Relaxed structures from a DFT study of Ta at the coincidence interface of Mo(110) with Si-terminated 3C-SiC(111)

They can include metastable forms and reference structures, such as a clean host or a free molecule. Learned potentials proposed many of the starting structures, and made any amorphous part.

A periodic cell (Mo128Ta), relaxed in r2SCAN:
129
Lattice="12.6031 0 0 0 12.6031 0 0 0 12.6031" pbc="T T T"
Mo 9.397 0.045 0.037
Mo 12.543 0.055 0.048
Mo 3.103 3.209 0.037
Mo 6.258 3.208 0.038
Mo 9.401 3.194 0.028
Mo 12.551 3.199 0.026
Mo 3.098 6.342 0.038
Mo 6.246 6.342 0.049
Mo 9.41 6.34 0.037
Mo 12.556 6.344 0.031
Mo 12.557 9.496 0.047
Ta 3.078 0.078 0.074
Mo 6.26 0.07 0.063
Mo 3.075 9.5 0.067
Mo 6.236 9.513 0.083
Mo 9.414 9.507 0.058
Mo 1.515 1.631 1.626
Mo 4.692 1.641 1.634
Mo 7.83 1.619 1.613
Mo 10.972 1.61 1.605
Mo 1.534 4.773 1.595
Mo 4.676 4.773 1.604
Mo 7.828 4.768 1.607
Mo 10.99 4.757 1.576
Mo 1.527 7.918 1.613
Mo 4.671 7.92 1.623
Mo 7.827 7.921 1.611
Mo 10.984 7.921 1.602
Mo 1.507 11.059 1.643
Mo 7.829 11.074 1.62
Mo 10.976 11.073 1.622
Mo 4.677 11.074 1.659
Mo 9.422 6.326 3.139
Mo 3.102 0.041 3.204
Mo 6.258 0.043 3.202
Mo 9.401 0.033 3.188
Mo 12.551 0.033 3.192
Mo 3.108 3.185 3.181
Mo 6.255 3.193 3.19
Mo 9.394 3.165 3.16
Mo 12.579 3.158 3.152
Mo 3.096 6.342 3.179
Mo 6.241 6.335 3.166
Mo 12.583 6.341 3.158
Mo 3.099 9.494 3.198
Mo 6.245 9.502 3.188
Mo 9.41 9.501 3.173
Mo 12.558 9.502 3.187
Mo 11.094 4.633 4.627
Mo 4.641 4.738 4.732
Mo 1.544 4.752 4.748
Mo 4.651 7.931 4.739
Mo 7.819 7.926 4.663
Mo 11.034 7.942 4.705
Mo 1.534 1.601 4.768
Mo 4.677 1.609 4.767
Mo 7.828 1.611 4.763
Mo 10.989 1.583 4.75
Mo 7.836 4.762 4.76
Mo 1.536 7.922 4.758
Mo 1.527 11.066 4.774
Mo 4.679 11.066 4.777
Mo 7.827 11.065 4.772
Mo 10.978 11.064 4.767
Mo 9.83 6.062 6.057
Mo 6.03 6.241 6.239
Mo 3.098 0.042 6.337
Mo 9.409 0.044 6.334
Mo 12.556 0.036 6.337
Mo 6.245 0.052 6.337
Mo 9.423 3.146 6.321
Mo 3.098 3.184 6.338
Mo 6.242 3.169 6.331
Mo 12.583 3.163 6.335
Mo 0.013 6.339 6.332
Mo 3.066 6.339 6.335
Mo 3.097 9.492 6.345
Mo 6.248 9.488 6.342
Mo 9.41 9.501 6.339
Mo 12.56 9.492 6.34
Mo 8.156 7.151 7.142
Mo 1.527 1.619 7.912
Mo 4.671 1.629 7.914
Mo 7.828 1.617 7.915
Mo 10.985 1.609 7.914
Mo 4.651 4.745 7.925
Mo 7.819 4.67 7.92
Mo 11.035 4.71 7.939
Mo 1.536 4.763 7.916
Mo 1.526 7.921 7.915
Mo 4.659 7.921 7.915
Mo 10.99 7.923 7.918
Mo 1.517 11.078 7.912
Mo 4.623 11.129 7.895
Mo 11.005 11.097 7.905
Mo 7.837 11.165 7.91
Mo 7.538 8.648 8.645
Mo 3.075 0.073 9.495
Mo 6.235 0.087 9.506
Mo 9.413 0.067 9.499
Mo 12.555 0.054 9.489
Mo 3.099 3.204 9.49
Mo 6.246 3.192 9.498
Mo 9.411 3.181 9.494
Mo 12.559 3.194 9.496
Mo 3.098 6.349 9.49
Mo 6.25 6.344 9.483
Mo 9.412 6.347 9.491
Mo 12.56 6.349 9.485
Mo 3.04 9.5 9.496
Mo 12.588 9.503 9.495
Mo 9.622 9.604 9.594
Mo 5.865 9.743 9.738
Mo 1.507 1.648 11.053
Mo 7.829 1.628 11.066
Mo 10.975 1.629 11.068
Mo 4.677 1.664 11.068
Mo 1.526 4.779 11.061
Mo 4.679 4.783 11.061
Mo 7.828 4.777 11.057
Mo 10.978 4.774 11.058
Mo 1.516 7.919 11.071
Mo 4.623 7.903 11.122
Mo 11.005 7.91 11.09
Mo 1.499 11.078 11.071
Mo 7.822 11.083 11.074
Mo 11.012 11.104 11.099
Mo 7.836 7.917 11.16
Mo 4.586 11.176 11.171

A periodic cell (C40Mo69Si40Ta), relaxed in r2SCAN with the first 32 atoms held:
150
Lattice="-2.7286 7.7175 0 -10.9142 0 0 0.1092 -0.5503 23.1472" pbc="T T T"
Si -10.949 0.038 20.033
Si -5.492 0.038 20.033
Si -10.917 6.227 20.016
Si -5.46 6.227 20.016
Si -8.182 1.572 20.094
Si -2.725 1.572 20.094
Si -10.912 3.148 20.081
Si -5.455 3.148 20.081
Si -8.202 4.701 20.083
Si -2.745 4.701 20.083
C -7.278 0.025 20.551
C -1.821 0.025 20.551
C -10.006 4.699 20.576
C -4.549 4.699 20.576
C -12.711 6.24 20.667
C -7.254 6.24 20.667
C -10.028 1.592 20.796
C -4.571 1.592 20.796
C -7.26 3.145 20.77
C -1.803 3.145 20.77
Mo -10.318 -0.107 22.623
Mo -4.861 -0.107 22.623
Mo -8.581 2.448 22.64
Mo -3.124 2.448 22.64
Mo -12.339 5.031 22.587
Mo -6.882 5.031 22.587
Mo -7.63 -0.115 22.688
Mo -2.173 -0.115 22.688
Mo -11.343 2.441 22.689
Mo -5.886 2.441 22.689
Mo -9.587 5.02 22.696
Mo -4.13 5.02 22.696
Mo -9.608 1.709 1.721
Mo -6.872 1.724 1.683
Mo -4.151 1.71 1.719
Mo -1.413 1.725 1.683
Mo -10.55 4.276 1.672
Mo -7.817 4.293 1.71
Mo -5.094 4.275 1.672
Mo -2.36 4.293 1.712
Mo -11.461 6.844 1.712
Mo -6.002 6.844 1.716
Mo -8.699 6.864 1.723
Mo -3.242 6.863 1.723
Mo -10.54 0.423 3.926
Mo -7.807 0.419 3.947
Mo -5.086 0.424 3.925
Mo -2.351 0.418 3.946
Mo -11.449 2.994 3.93
Mo -8.714 2.998 3.914
Mo -5.989 2.997 3.927
Mo -3.254 2.998 3.915
Mo -12.343 5.564 3.93
Mo -9.626 5.575 3.938
Mo -6.888 5.565 3.928
Mo -4.163 5.577 3.942
Mo -9.646 1.715 6.149
Mo -6.912 1.717 6.131
Mo -4.183 1.718 6.138
Mo -1.441 1.712 6.138
Mo -10.512 4.271 6.146
Mo -5.062 4.273 6.138
Mo -3.254 6.848 6.15
Mo -11.454 6.857 6.141
Mo -5.991 6.855 6.133
Mo -7.808 4.272 6.153
Mo -2.351 4.269 6.162
Mo -8.709 6.849 6.15
Mo -10.607 0.399 8.423
Mo -5.163 0.382 8.356
Mo -7.913 0.455 8.362
Mo -2.452 0.461 8.375
Mo -11.402 2.969 8.412
Mo -8.724 2.987 8.416
Mo -5.953 2.973 8.393
Mo -3.265 3.005 8.395
Mo -12.278 5.48 8.39
Mo -6.828 5.474 8.393
Mo -9.566 5.604 8.407
Mo -4.108 5.619 8.408
Mo -7.123 -0.078 10.63
Mo -1.666 -0.085 10.634
Mo -9.947 1.623 10.628
Ta -4.479 1.631 10.599
Mo -7.359 3.235 10.626
Mo -1.874 3.187 10.638
Mo -10.211 4.604 10.604
Mo -4.73 4.626 10.617
Mo -12.929 6.262 10.635
Mo -7.439 6.284 10.635
Si -8.218 1.591 12.513
Si -2.741 1.588 12.548
Si -10.975 3.129 12.531
Si -5.534 3.152 12.539
Si -8.267 4.695 12.526
Si -2.81 4.685 12.523
Si -10.98 6.222 12.519
Si -5.523 6.236 12.522
Si -5.504 0.05 12.567
Si -10.949 0.054 12.562
C -10.038 1.596 13.142
C -4.584 1.602 13.131
C -7.332 3.143 13.149
C -10.063 4.677 13.147
C -7.322 0.05 13.156
C -1.852 0.049 13.171
C -1.862 3.144 13.153
C -4.609 4.685 13.153
C -12.78 6.22 13.166
C -7.324 6.226 13.17
Si -7.314 0.049 15.045
Si -10.037 1.596 15.041
Si -4.581 1.598 15.036
Si -7.318 3.137 15.041
Si -1.856 3.139 15.045
Si -10.043 4.68 15.041
Si -4.586 4.683 15.044
Si -12.764 6.219 15.05
Si -1.851 0.047 15.055
Si -7.307 6.22 15.052
C -9.121 0.056 15.641
C -3.664 0.058 15.641
C -6.397 1.594 15.644
C -0.938 1.594 15.65
C -3.668 3.14 15.649
C -11.85 4.673 15.646
C -6.394 4.672 15.645
C -9.119 6.221 15.645
C -9.127 3.139 15.65
C -3.66 6.22 15.651
Si -9.111 0.052 17.541
Si -3.654 0.053 17.541
Si -11.842 4.675 17.546
Si -6.386 4.675 17.545
Si -9.115 6.217 17.55
Si -6.392 1.595 17.555
Si -0.934 1.596 17.558
Si -9.12 3.141 17.561
Si -3.662 3.141 17.56
Si -3.657 6.216 17.553
C -10.913 0.053 18.144
C -5.457 0.053 18.143
C -10.934 6.221 18.115
C -5.477 6.22 18.115
C -8.211 1.606 18.174
C -2.754 1.606 18.175
C -10.934 3.125 18.172
C -5.477 3.125 18.171
C -8.184 4.675 18.163
C -2.726 4.674 18.164

A periodic cell (C40Mo69Si40Ta), relaxed in r2SCAN with the first 32 atoms held:
150
Lattice="-2.7286 7.7175 0 -10.9142 0 0 0.1092 -0.5503 23.1472" pbc="T T T"
Si -10.949 0.038 20.033
Si -5.492 0.038 20.033
Si -10.917 6.227 20.016
Si -5.46 6.227 20.016
Si -8.182 1.572 20.094
Si -2.725 1.572 20.094
Si -10.912 3.148 20.081
Si -5.455 3.148 20.081
Si -8.202 4.701 20.083
Si -2.745 4.701 20.083
C -7.278 0.025 20.551
C -1.821 0.025 20.551
C -10.006 4.699 20.576
C -4.549 4.699 20.576
C -12.711 6.24 20.667
C -7.254 6.24 20.667
C -10.028 1.592 20.796
C -4.571 1.592 20.796
C -7.26 3.145 20.77
C -1.803 3.145 20.77
Mo -10.318 -0.107 22.623
Mo -4.861 -0.107 22.623
Mo -8.581 2.448 22.64
Mo -3.124 2.448 22.64
Mo -12.339 5.031 22.587
Mo -6.882 5.031 22.587
Mo -7.63 -0.115 22.688
Mo -2.173 -0.115 22.688
Mo -11.343 2.441 22.689
Mo -5.886 2.441 22.689
Mo -9.587 5.02 22.696
Mo -4.13 5.02 22.696
Mo -9.607 1.716 1.72
Mo -6.871 1.732 1.683
Mo -4.149 1.716 1.72
Mo -1.414 1.733 1.681
Mo -10.55 4.282 1.674
Mo -7.817 4.301 1.712
Mo -5.093 4.282 1.672
Mo -2.358 4.302 1.711
Mo -11.457 6.853 1.713
Mo -8.698 6.87 1.724
Mo -6.001 6.853 1.716
Mo -3.241 6.87 1.723
Mo -10.536 0.444 3.923
Mo -7.805 0.436 3.947
Mo -5.084 0.442 3.927
Mo -2.347 0.434 3.947
Mo -11.442 3.011 3.927
Mo -8.707 3.014 3.918
Mo -5.987 3.011 3.928
Mo -3.252 3.013 3.916
Mo -12.342 5.581 3.932
Mo -9.621 5.596 3.942
Mo -6.884 5.58 3.929
Mo -4.162 5.595 3.939
Mo -9.639 1.739 6.148
Mo -4.179 1.737 6.145
Mo -1.44 1.74 6.144
Mo -10.508 4.296 6.143
Mo -5.057 4.292 6.134
Mo -2.339 4.292 6.141
Mo -11.451 6.884 6.143
Mo -5.998 6.889 6.133
Mo -6.898 1.738 6.152
Mo -7.806 4.298 6.15
Mo -8.709 6.874 6.151
Mo -3.255 6.873 6.154
Mo -4.093 5.672 8.341
Mo -10.6 0.437 8.424
Mo -5.143 0.422 8.421
Mo -7.905 0.499 8.386
Mo -2.437 0.514 8.389
Mo -11.4 3.017 8.4
Mo -8.729 3.035 8.411
Mo -5.951 3.002 8.388
Mo -3.273 3.036 8.404
Mo -12.273 5.52 8.377
Mo -6.822 5.516 8.38
Mo -9.566 5.643 8.412
Mo -7.115 -0.073 10.642
Mo -1.673 -0.077 10.647
Mo -9.937 1.623 10.623
Mo -4.485 1.589 10.633
Mo -7.342 3.137 10.637
Mo -1.87 3.094 10.624
Mo -10.202 4.602 10.609
Ta -4.732 4.586 10.586
Mo -12.905 6.288 10.629
Mo -7.468 6.276 10.632
Si -8.226 1.561 12.533
Si -2.768 1.569 12.534
Si -10.977 3.111 12.528
Si -5.534 3.087 12.543
Si -8.258 4.666 12.511
Si -2.786 4.667 12.513
Si -10.971 6.209 12.519
Si -5.529 6.224 12.533
Si -10.951 0.039 12.563
Si -5.497 0.034 12.571
C -10.044 1.578 13.148
C -1.864 3.118 13.149
C -10.059 4.657 13.142
C -4.607 4.654 13.123
C -7.316 0.03 13.165
C -1.859 0.035 13.166
C -4.584 1.57 13.156
C -7.332 3.113 13.15
C -12.772 6.206 13.162
C -7.325 6.202 13.172
Si -10.04 1.583 15.044
Si -4.581 1.58 15.05
Si -7.319 3.121 15.042
Si -1.857 3.122 15.041
Si -10.043 4.666 15.037
Si -4.586 4.664 15.028
Si -12.763 6.206 15.047
Si -7.312 0.034 15.05
Si -1.854 0.035 15.052
Si -7.309 6.204 15.053
C -9.122 0.043 15.642
C -3.664 0.041 15.646
C -3.669 3.127 15.647
C -11.85 4.659 15.641
C -6.393 4.657 15.64
C -9.12 6.206 15.647
C -3.661 6.205 15.642
C -6.398 1.58 15.65
C -0.94 1.581 15.651
C -9.128 3.127 15.651
Si -9.112 0.044 17.542
Si -3.654 0.043 17.544
Si -11.842 4.667 17.543
Si -6.384 4.666 17.543
Si -3.658 6.207 17.548
Si -6.393 1.587 17.558
Si -0.936 1.587 17.558
Si -9.12 3.134 17.561
Si -3.662 3.134 17.56
Si -9.116 6.208 17.551
C -10.914 0.046 18.143
C -5.457 0.046 18.144
C -10.934 6.213 18.115
C -5.476 6.212 18.114
C -8.212 1.599 18.175
C -2.755 1.599 18.174
C -10.935 3.118 18.172
C -5.477 3.118 18.171
C -8.183 4.668 18.163
C -2.726 4.668 18.163

A periodic cell (C40Mo69Si40Ta), relaxed in r2SCAN with the first 32 atoms held:
150
Lattice="-2.7286 7.7175 0 -10.9142 0 0 0.1092 -0.5503 23.1472" pbc="T T T"
Si -10.949 0.038 20.033
Si -5.492 0.038 20.033
Si -10.917 6.227 20.016
Si -5.46 6.227 20.016
Si -8.182 1.572 20.094
Si -2.725 1.572 20.094
Si -10.912 3.148 20.081
Si -5.455 3.148 20.081
Si -8.202 4.701 20.083
Si -2.745 4.701 20.083
C -7.278 0.025 20.551
C -1.821 0.025 20.551
C -10.006 4.699 20.576
C -4.549 4.699 20.576
C -12.711 6.24 20.667
C -7.254 6.24 20.667
C -10.028 1.592 20.796
C -4.571 1.592 20.796
C -7.26 3.145 20.77
C -1.803 3.145 20.77
Mo -10.318 -0.107 22.623
Mo -4.861 -0.107 22.623
Mo -8.581 2.448 22.64
Mo -3.124 2.448 22.64
Mo -12.339 5.031 22.587
Mo -6.882 5.031 22.587
Mo -7.63 -0.115 22.688
Mo -2.173 -0.115 22.688
Mo -11.343 2.441 22.689
Mo -5.886 2.441 22.689
Mo -9.587 5.02 22.696
Mo -4.13 5.02 22.696
Mo -9.608 1.713 1.719
Mo -6.871 1.728 1.683
Mo -4.15 1.712 1.719
Mo -1.414 1.729 1.682
Mo -10.551 4.28 1.672
Mo -7.816 4.298 1.711
Mo -5.093 4.279 1.672
Mo -2.36 4.297 1.711
Mo -11.46 6.848 1.713
Mo -6.001 6.849 1.714
Mo -8.699 6.867 1.723
Mo -3.241 6.868 1.725
Mo -10.543 0.432 3.926
Mo -7.81 0.429 3.947
Mo -5.082 0.431 3.925
Mo -2.349 0.427 3.947
Mo -11.446 3.003 3.928
Mo -8.713 3.006 3.912
Mo -5.986 3.003 3.925
Mo -3.252 3.006 3.916
Mo -12.344 5.573 3.929
Mo -9.624 5.588 3.939
Mo -6.884 5.572 3.929
Mo -4.164 5.587 3.942
Mo -9.645 1.729 6.148
Mo -6.901 1.721 6.128
Mo -4.178 1.722 6.142
Mo -1.444 1.726 6.148
Mo -10.519 4.29 6.136
Mo -7.806 4.29 6.137
Mo -5.05 4.283 6.137
Mo -11.452 6.874 6.145
Mo -5.997 6.87 6.144
Mo -2.346 4.284 6.157
Mo -8.712 6.862 6.151
Mo -3.252 6.863 6.156
Mo -8.754 3.004 8.348
Mo -5.93 3.005 8.345
Mo -10.609 0.406 8.427
Mo -5.159 0.419 8.418
Mo -7.899 0.494 8.388
Mo -2.455 0.476 8.385
Mo -11.411 2.988 8.411
Mo -3.264 3.017 8.42
Mo -12.275 5.5 8.389
Mo -6.827 5.492 8.383
Mo -9.559 5.627 8.407
Mo -4.106 5.632 8.411
Mo -7.144 -0.116 10.649
Mo -1.657 -0.046 10.643
Mo -9.951 1.614 10.629
Mo -4.482 1.609 10.617
Ta -7.331 3.159 10.604
Mo -1.877 3.161 10.631
Mo -10.202 4.606 10.605
Mo -4.723 4.608 10.613
Mo -12.923 6.253 10.64
Mo -7.416 6.316 10.631
Si -8.237 1.558 12.536
Si -2.761 1.577 12.529
Si -10.976 3.119 12.527
Si -5.502 3.126 12.538
Si -8.271 4.709 12.524
Si -2.801 4.673 12.524
Si -10.984 6.212 12.529
Si -5.514 6.219 12.515
Si -10.953 0.041 12.566
Si -5.5 0.057 12.56
C -4.582 1.591 13.149
C -7.327 3.131 13.121
C -10.065 4.667 13.149
C -4.599 4.672 13.15
C -7.32 0.035 13.166
C -1.858 0.039 13.164
C -10.047 1.584 13.151
C -1.864 3.127 13.15
C -12.779 6.21 13.171
C -7.32 6.227 13.167
Si -1.854 0.042 15.05
Si -10.041 1.589 15.046
Si -4.58 1.59 15.046
Si -7.316 3.131 15.028
Si -1.857 3.129 15.042
Si -10.044 4.672 15.043
Si -4.584 4.675 15.041
Si -7.305 6.217 15.05
Si -7.312 0.039 15.051
Si -12.764 6.212 15.053
C -9.122 0.049 15.643
C -3.663 0.051 15.645
C -6.398 1.588 15.643
C -9.124 3.133 15.646
C -11.851 4.665 15.645
C -6.394 4.666 15.638
C -9.117 6.213 15.647
C -3.661 6.215 15.649
C -0.94 1.587 15.652
C -3.668 3.134 15.65
Si -9.111 0.048 17.543
Si -3.654 0.049 17.543
Si -11.842 4.67 17.545
Si -6.386 4.67 17.542
Si -6.393 1.592 17.555
Si -0.935 1.591 17.558
Si -9.118 3.137 17.559
Si -3.662 3.138 17.561
Si -9.114 6.212 17.551
Si -3.658 6.213 17.552
C -10.914 0.05 18.144
C -5.457 0.051 18.143
C -10.933 6.216 18.115
C -5.477 6.216 18.114
C -8.211 1.603 18.174
C -2.754 1.603 18.176
C -10.933 3.122 18.171
C -5.477 3.122 18.17
C -8.183 4.671 18.163
C -2.726 4.672 18.164

A periodic cell (C40Mo69Si40Ta), relaxed in r2SCAN with the first 32 atoms held:
150
Lattice="-2.7286 7.7175 0 -10.9142 0 0 0.1092 -0.5503 23.1472" pbc="T T T"
Si -10.949 0.038 20.033
Si -5.492 0.038 20.033
Si -10.917 6.227 20.016
Si -5.46 6.227 20.016
Si -8.182 1.572 20.094
Si -2.725 1.572 20.094
Si -10.912 3.148 20.081
Si -5.455 3.148 20.081
Si -8.202 4.701 20.083
Si -2.745 4.701 20.083
C -7.278 0.025 20.551
C -1.821 0.025 20.551
C -10.006 4.699 20.576
C -4.549 4.699 20.576
C -12.711 6.24 20.667
C -7.254 6.24 20.667
C -10.028 1.592 20.796
C -4.571 1.592 20.796
C -7.26 3.145 20.77
C -1.803 3.145 20.77
Mo -10.318 -0.107 22.623
Mo -4.861 -0.107 22.623
Mo -8.581 2.448 22.64
Mo -3.124 2.448 22.64
Mo -12.339 5.031 22.587
Mo -6.882 5.031 22.587
Mo -7.63 -0.115 22.688
Mo -2.173 -0.115 22.688
Mo -11.343 2.441 22.689
Mo -5.886 2.441 22.689
Mo -9.587 5.02 22.696
Mo -4.13 5.02 22.696
Mo -9.61 1.708 1.721
Mo -6.873 1.723 1.682
Mo -4.152 1.707 1.719
Mo -1.416 1.723 1.684
Mo -10.553 4.274 1.673
Mo -7.819 4.293 1.711
Mo -5.095 4.274 1.672
Mo -2.361 4.292 1.713
Mo -11.463 6.843 1.715
Mo -6.003 6.844 1.714
Mo -8.701 6.862 1.724
Mo -3.243 6.863 1.724
Mo -10.546 0.421 3.93
Mo -7.813 0.417 3.946
Mo -5.089 0.422 3.923
Mo -2.354 0.418 3.947
Mo -11.45 2.993 3.931
Mo -8.718 2.993 3.914
Mo -5.991 2.992 3.927
Mo -3.258 2.995 3.915
Mo -12.347 5.561 3.934
Mo -9.629 5.575 3.939
Mo -6.889 5.561 3.924
Mo -4.168 5.576 3.942
Mo -6.911 1.709 6.139
Mo -4.189 1.711 6.148
Mo -1.453 1.71 6.149
Mo -10.515 4.266 6.15
Mo -7.816 4.261 6.141
Mo -5.055 4.263 6.137
Mo -8.722 6.846 6.141
Mo -11.46 6.853 6.144
Mo -5.997 6.861 6.127
Mo -9.652 1.712 6.152
Mo -2.357 4.267 6.161
Mo -3.26 6.846 6.153
Mo -6.835 5.447 8.3
Mo -10.617 0.397 8.425
Mo -5.168 0.399 8.401
Mo -2.477 0.438 8.391
Mo -7.916 0.457 8.369
Mo -11.416 2.963 8.414
Mo -8.734 2.985 8.417
Mo -5.958 2.958 8.406
Mo -3.279 2.992 8.417
Mo -12.294 5.476 8.392
Mo -9.567 5.609 8.405
Mo -4.115 5.613 8.407
Mo -7.13 -0.07 10.639
Mo -1.635 -0.019 10.643
Mo -9.942 1.623 10.627
Mo -4.496 1.638 10.631
Mo -7.343 3.207 10.631
Mo -1.887 3.201 10.634
Mo -10.208 4.615 10.605
Mo -4.738 4.617 10.607
Mo -12.915 6.274 10.638
Ta -7.394 6.303 10.62
Si -8.222 1.593 12.525
Si -2.767 1.592 12.522
Si -10.98 3.13 12.53
Si -5.523 3.146 12.529
Si -8.27 4.674 12.527
Si -2.799 4.689 12.525
Si -10.969 6.226 12.52
Si -5.481 6.236 12.531
Si -10.939 0.061 12.568
Si -5.508 0.084 12.569
C -10.036 1.603 13.148
C -4.586 1.613 13.147
C -1.866 3.139 13.15
C -7.316 6.234 13.133
C -7.321 0.056 13.162
C -1.847 0.062 13.166
C -7.322 3.14 13.151
C -10.063 4.675 13.153
C -4.595 4.682 13.154
C -12.771 6.226 13.167
Si -7.312 0.051 15.049
Si -10.036 1.6 15.045
Si -4.58 1.603 15.043
Si -7.313 3.137 15.043
Si -1.856 3.139 15.041
Si -10.043 4.68 15.043
Si -4.582 4.683 15.044
Si -7.304 6.224 15.033
Si -1.849 0.055 15.051
Si -12.761 6.222 15.05
C -9.12 0.059 15.643
C -3.662 0.059 15.636
C -6.395 1.595 15.649
C -11.85 4.674 15.645
C -6.393 4.676 15.638
C -9.115 6.223 15.64
C -3.659 6.224 15.647
C -0.936 1.598 15.652
C -9.123 3.142 15.652
C -3.666 3.142 15.653
Si -9.11 0.053 17.543
Si -3.653 0.053 17.539
Si -11.842 4.676 17.545
Si -6.385 4.678 17.541
Si -9.112 6.218 17.547
Si -6.391 1.596 17.557
Si -0.934 1.597 17.558
Si -9.118 3.143 17.562
Si -3.661 3.143 17.562
Si -3.656 6.218 17.551
C -10.912 0.055 18.144
C -5.455 0.054 18.143
C -10.931 6.221 18.113
C -5.476 6.222 18.113
C -8.21 1.607 18.175
C -2.753 1.606 18.174
C -10.933 3.126 18.172
C -5.477 3.127 18.17
C -8.182 4.677 18.163
C -2.725 4.676 18.164

A periodic cell (C40Mo69Si40Ta), relaxed in r2SCAN with the first 32 atoms held:
150
Lattice="-2.7286 7.7175 0 -10.9142 0 0 0.1092 -0.5503 23.1472" pbc="T T T"
Si -10.949 0.038 20.033
Si -5.492 0.038 20.033
Si -10.917 6.227 20.016
Si -5.46 6.227 20.016
Si -8.182 1.572 20.094
Si -2.725 1.572 20.094
Si -10.912 3.148 20.081
Si -5.455 3.148 20.081
Si -8.202 4.701 20.083
Si -2.745 4.701 20.083
C -7.278 0.025 20.551
C -1.821 0.025 20.551
C -10.006 4.699 20.576
C -4.549 4.699 20.576
C -12.711 6.24 20.667
C -7.254 6.24 20.667
C -10.028 1.592 20.796
C -4.571 1.592 20.796
C -7.26 3.145 20.77
C -1.803 3.145 20.77
Mo -10.318 -0.107 22.623
Mo -4.861 -0.107 22.623
Mo -8.581 2.448 22.64
Mo -3.124 2.448 22.64
Mo -12.339 5.031 22.587
Mo -6.882 5.031 22.587
Mo -7.63 -0.115 22.688
Mo -2.173 -0.115 22.688
Mo -11.343 2.441 22.689
Mo -5.886 2.441 22.689
Mo -9.587 5.02 22.696
Mo -4.13 5.02 22.696
Mo -9.605 1.715 1.72
Mo -6.869 1.73 1.683
Mo -4.148 1.716 1.722
Mo -1.412 1.73 1.685
Mo -10.548 4.281 1.673
Mo -7.814 4.3 1.714
Mo -5.091 4.281 1.674
Mo -2.357 4.3 1.712
Mo -11.457 6.851 1.716
Mo -8.696 6.87 1.725
Mo -5.999 6.851 1.716
Mo -3.239 6.869 1.725
Mo -10.536 0.437 3.928
Mo -7.803 0.433 3.948
Mo -5.079 0.437 3.928
Mo -2.347 0.432 3.948
Mo -11.441 3.008 3.928
Mo -8.706 3.01 3.917
Mo -5.983 3.009 3.933
Mo -3.247 3.009 3.915
Mo -12.337 5.576 3.931
Mo -9.618 5.591 3.943
Mo -6.882 5.579 3.929
Mo -4.16 5.591 3.941
Mo -9.635 1.735 6.148
Mo -6.897 1.728 6.144
Mo -4.182 1.731 6.148
Mo -1.435 1.734 6.142
Mo -10.504 4.289 6.143
Mo -5.052 4.284 6.134
Mo -11.442 6.878 6.144
Mo -5.99 6.875 6.147
Mo -3.245 6.871 6.145
Mo -7.803 4.288 6.154
Mo -2.341 4.286 6.157
Mo -8.708 6.869 6.151
Mo -10.591 0.435 8.423
Mo -5.149 0.414 8.427
Mo -7.891 0.492 8.38
Mo -2.447 0.505 8.381
Mo -11.397 2.994 8.412
Mo -8.726 3.016 8.413
Mo -5.942 2.993 8.408
Mo -3.261 3.001 8.408
Mo -12.242 5.507 8.397
Mo -6.843 5.496 8.381
Mo -9.552 5.632 8.411
Ta -4.082 5.646 8.435
Mo -7.119 -0.087 10.641
Mo -1.659 -0.055 10.635
Mo -9.951 1.633 10.63
Mo -4.486 1.622 10.628
Mo -7.346 3.172 10.624
Mo -1.882 3.207 10.627
Mo -10.186 4.614 10.614
Mo -12.91 6.285 10.642
Mo -7.446 6.285 10.635
Mo -4.782 4.565 10.661
Si -8.227 1.581 12.526
Si -2.765 1.586 12.521
Si -10.984 3.13 12.529
Si -5.531 3.119 12.542
Si -8.261 4.683 12.515
Si -2.812 4.685 12.521
Si -10.98 6.22 12.521
Si -5.52 6.227 12.523
Si -10.954 0.055 12.567
Si -5.496 0.052 12.564
C -10.046 1.596 13.146
C -4.587 1.591 13.146
C -7.331 3.13 13.149
C -1.871 3.137 13.146
C -10.062 4.672 13.144
C -4.61 4.672 13.149
C -7.32 0.045 13.157
C -1.861 0.05 13.161
C -12.781 6.22 13.165
C -7.323 6.219 13.166
Si -7.313 0.044 15.046
Si -1.856 0.045 15.048
Si -10.041 1.594 15.043
Si -4.582 1.592 15.043
Si -7.319 3.132 15.042
Si -1.86 3.133 15.039
Si -10.044 4.676 15.037
Si -4.588 4.676 15.039
Si -12.766 6.216 15.048
Si -7.308 6.215 15.049
C -9.123 0.053 15.64
C -3.665 0.052 15.642
C -6.399 1.589 15.648
C -0.942 1.591 15.648
C -3.671 3.136 15.649
C -11.852 4.669 15.641
C -6.396 4.667 15.643
C -9.12 6.217 15.645
C -3.663 6.217 15.645
C -9.128 3.136 15.65
Si -3.655 0.05 17.541
Si -9.112 0.05 17.541
Si -11.843 4.672 17.543
Si -6.387 4.672 17.544
Si -9.116 6.214 17.549
Si -3.659 6.214 17.549
Si -6.393 1.592 17.556
Si -0.937 1.593 17.556
Si -9.121 3.139 17.561
Si -3.663 3.139 17.56
C -10.914 0.051 18.143
C -5.457 0.051 18.144
C -10.935 6.218 18.114
C -5.477 6.218 18.115
C -8.212 1.604 18.174
C -2.755 1.604 18.175
C -10.935 3.123 18.172
C -5.478 3.123 18.171
C -8.185 4.673 18.164
C -2.727 4.673 18.163
